Relaxed crystal structures

ZrAsTe (Immm), relaxed in r2SCAN:
{"group": "Immm", "cell": {"a": 3.743, "b": 13.594, "c": 5.434}, "sites": [["Zr", "4h", 0, 0.1199, 0.5], ["As", "4j", 0.5, 0, 0.2421], ["Te", "4g", 0, 0.2098, 0]]}

MgZr3Te6 (R-3), relaxed in r2SCAN:
{"group": "R-3", "cell": {"a": 6.96, "c": 21.059}, "sites": [["Mg", "3b", 0, 0, 0.5], ["Zr", "3a", 0, 0, 0], ["Zr", "6c", 0, 0, 0.3342], ["Te", "18f", 0.3342, 0.0065, 0.0849]]}

ScVAs2Te2 (Imm2), relaxed in r2SCAN:
{"group": "Imm2", "cell": {"a": 3.567, "b": 5.549, "c": 13.196}, "sites": [["Sc", "2b", 0, 0.5, 0.1305], ["V", "2b", 0, 0.5, 0.8837], ["As", "4d", 0, 0.7818, 0.4936], ["Te", "2a", 0, 0, 0.2222], ["Te", "2a", 0, 0, 0.8082]]}
